Relaxed structures: RuAl(110) on BeO(10−10) (wurtzite structure)

The metal film is strained to fit the substrate, and the learned potential PET-MAD placed it. DFT then relaxed the substrate's upper half and the film's two nearest planes, with the rest of the film rigid.

The substrate's slab alone (40 Be and 40 O atoms), relaxed in r2SCAN+rVV10:
80
Lattice="2.6867 4.3624 0 -10.7467 4.3624 0 0 0 27.3594" pbc="T T F"
O -2.688 2.053 5.5
O -0.001 2.053 5.5
O -8.061 6.415 5.5
O -5.374 6.415 5.5
O -2.688 6.415 5.5
Be -8.06 3.52 5.75
Be -5.374 3.52 5.75
Be -2.687 3.52 5.75
Be -0.001 3.52 5.75
Be -8.06 7.883 5.75
Be -1.344 1.495 6.079
Be -9.404 5.857 6.079
Be -6.717 5.857 6.079
Be -4.031 5.857 6.079
Be -1.344 5.857 6.079
O -9.404 4.211 6.15
O -6.718 4.211 6.15
O -4.031 4.211 6.15
O -1.344 4.211 6.15
O 1.342 4.211 6.15
O -4.03 1.653 7.819
O -1.343 1.653 7.819
Be -9.404 4.408 7.84
Be -6.717 4.408 7.84
Be -4.03 4.408 7.84
Be -1.344 4.408 7.84
Be 1.343 4.408 7.84
O -9.403 6.016 7.819
O -6.717 6.016 7.819
O -4.03 6.016 7.819
Be -5.373 2.186 8.544
Be -2.687 2.186 8.544
Be 0 2.186 8.544
O -8.06 3.834 8.544
O -5.373 3.834 8.544
O -2.687 3.834 8.544
O 0 3.834 8.544
Be -8.06 6.549 8.544
Be -5.373 6.549 8.544
O -8.06 8.196 8.544
Be -0.003 0.004 10.136
O -2.689 1.651 10.136
O -0.003 1.651 10.136
Be -8.063 4.367 10.136
Be -5.376 4.367 10.136
Be -2.689 4.367 10.136
Be -0.003 4.367 10.136
O -8.063 6.013 10.136
O -5.376 6.013 10.136
O -2.689 6.013 10.136
Be -4.033 2.225 10.828
Be -1.346 2.225 10.828
Be 1.34 2.225 10.828
O -9.406 3.831 10.846
O -6.719 3.831 10.846
O -4.033 3.831 10.846
O -1.346 3.831 10.846
O 1.341 3.831 10.846
Be -6.72 6.587 10.828
Be -4.033 6.587 10.828
O -4.034 2.026 12.523
O -1.347 2.026 12.523
O -9.407 6.389 12.523
O -6.72 6.389 12.523
O -4.034 6.389 12.523
Be -6.721 3.671 12.601
Be -4.034 3.671 12.601
Be -1.347 3.671 12.601
Be 1.34 3.671 12.601
Be -6.721 8.033 12.601
Be -2.69 1.335 12.916
Be -0.004 1.335 12.916
Be -8.064 5.698 12.916
Be -5.377 5.698 12.916
Be -2.69 5.698 12.916
O -8.064 4.232 13.167
O -5.377 4.232 13.167
O -2.69 4.232 13.167
O -0.004 4.232 13.167
O -8.064 8.594 13.167

The strained film alone (20 Al and 20 Ru atoms), relaxed in r2SCAN+rVV10:
40
Lattice="2.6867 4.3624 0 -10.7467 4.3624 0 0 0 27.3594" pbc="T T F"
Ru -0.067 0.251 15.343
Al 1.277 2.433 15.321
Ru -1.141 2.869 15.343
Al -3.559 3.305 15.321
Ru -5.977 3.741 15.343
Al -8.395 4.178 15.321
Al 0.202 5.05 15.321
Ru -2.216 5.486 15.343
Al -4.634 5.923 15.321
Ru -7.052 6.359 15.343
Al -0.605 1.56 17.5
Ru -3.023 1.996 17.483
Al -5.441 2.432 17.5
Ru 0.739 3.741 17.483
Al -1.679 4.177 17.5
Ru -4.097 4.613 17.483
Al -6.515 5.05 17.5
Ru -8.933 5.486 17.483
Ru -5.172 7.231 17.483
Al -7.59 7.667 17.5
Ru -0.068 0.251 19.624
Al 1.276 2.432 19.624
Ru -1.142 2.868 19.624
Al -3.56 3.305 19.624
Ru -5.978 3.741 19.624
Al -8.396 4.177 19.624
Al 0.201 5.05 19.624
Ru -2.217 5.486 19.624
Al -4.635 5.922 19.624
Ru -7.053 6.358 19.624
Al -0.605 1.56 21.729
Ru -3.023 1.996 21.729
Al -5.441 2.432 21.729
Ru 0.739 3.741 21.729
Al -1.68 4.177 21.729
Ru -4.097 4.613 21.729
Al -6.516 5.05 21.729
Ru -8.934 5.486 21.729
Ru -5.172 7.231 21.729
Al -7.59 7.667 21.729
